Relaxed structures: Fm-3m Au(111) on Cmc21 Ge2ON2(100)

4 cells of Au(111) on 1 of Ge2ON2(100), with [1-21] along [001]; the film is strained by +1.5% and −1.2% in the plane and −0.2% along its normal. The learned potential PET-MAD placed the film on the substrate, for up to three pairs of terminations. DFT then relaxed up to 6 Å on each side of the interface, with the rest of the substrate held and the rest of the film rigid, and the same atoms of each slab alone.

The interface (Au20Ge16N16O8), relaxed in r2SCAN+rVV10:
60
Lattice="5.1091 0 0 0 5.7468 0 0 0 43.2" pbc="T T F"
O 0.435 4.367 6.803
Ge 0.078 4.793 8.343
N 0.788 0.758 8.887
Ge 2.536 0.788 8.948
N 3.388 5.006 8.89
N 3.384 2.188 9.598
N 0.767 3.687 9.734
Ge 0.056 2.041 9.976
Ge 2.555 3.785 9.973
O 0.404 1.449 11.595
O 3.014 4.27 11.599
Ge 0.016 1.98 13.225
Ge 2.571 3.767 13.225
N 3.332 2.127 13.512
N 0.777 3.62 13.512
N 0.777 0.747 14.345
N 3.332 5 14.345
Ge 2.571 0.894 14.633
Ge 0.016 4.853 14.633
O 3.016 1.419 16.254
O 0.462 4.328 16.254
Ge 2.571 0.894 17.875
Ge 0.016 4.853 17.875
N 0.777 0.747 18.163
N 3.332 5 18.163
N 3.332 2.127 18.996
N 0.777 3.62 18.996
Ge 0.016 1.98 19.284
Ge 2.571 3.767 19.284
O 0.512 1.475 20.897
O 2.963 4.319 20.898
Ge 0.05 1.935 22.533
Ge 2.591 3.733 22.515
N 3.353 2.08 22.705
N 0.814 3.563 22.916
N 3.38 4.958 23.604
N 0.806 0.684 23.657
Ge 2.614 0.848 23.836
Ge 0.044 4.776 24.114
O 3.179 1.358 25.43
Au 0.031 4.308 26.546
Au 2.565 2.968 26.837
Au 0.175 1.448 26.913
Au 2.574 5.654 26.98
Au 4.378 2.929 29.135
Au 4.399 0.019 29.189
Au 1.84 1.47 29.235
Au 1.794 4.308 29.2
Au 0.982 0.032 31.542
Au 3.537 1.468 31.542
Au 0.982 2.905 31.542
Au 3.537 4.342 31.542
Au 2.68 0.027 33.906
Au 0.125 1.464 33.906
Au 2.68 2.901 33.906
Au 0.125 4.337 33.906
Au 4.379 0.028 36.327
Au 1.824 1.464 36.327
Au 4.379 2.901 36.327
Au 1.824 4.338 36.327

The strained slab of Fm-3m Au(111) alone (Au20), relaxed in r2SCAN+rVV10:
20
Lattice="5.1091 0 0 0 5.7468 0 0 0 23.04" pbc="T T F"
Au 2.703 0.038 6.808
Au 0.148 1.475 6.808
Au 2.702 2.912 6.808
Au 0.148 4.349 6.808
Au 4.39 0.037 9.183
Au 1.836 1.474 9.183
Au 4.39 2.91 9.183
Au 1.835 4.347 9.183
Au 0.973 0.036 11.527
Au 3.528 1.473 11.527
Au 0.973 2.909 11.527
Au 3.528 4.346 11.527
Au 2.671 0.031 13.892
Au 0.116 1.468 13.892
Au 2.671 2.905 13.892
Au 0.116 4.341 13.892
Au 4.37 0.032 16.312
Au 1.815 1.469 16.312
Au 4.37 2.905 16.312
Au 1.815 4.342 16.312
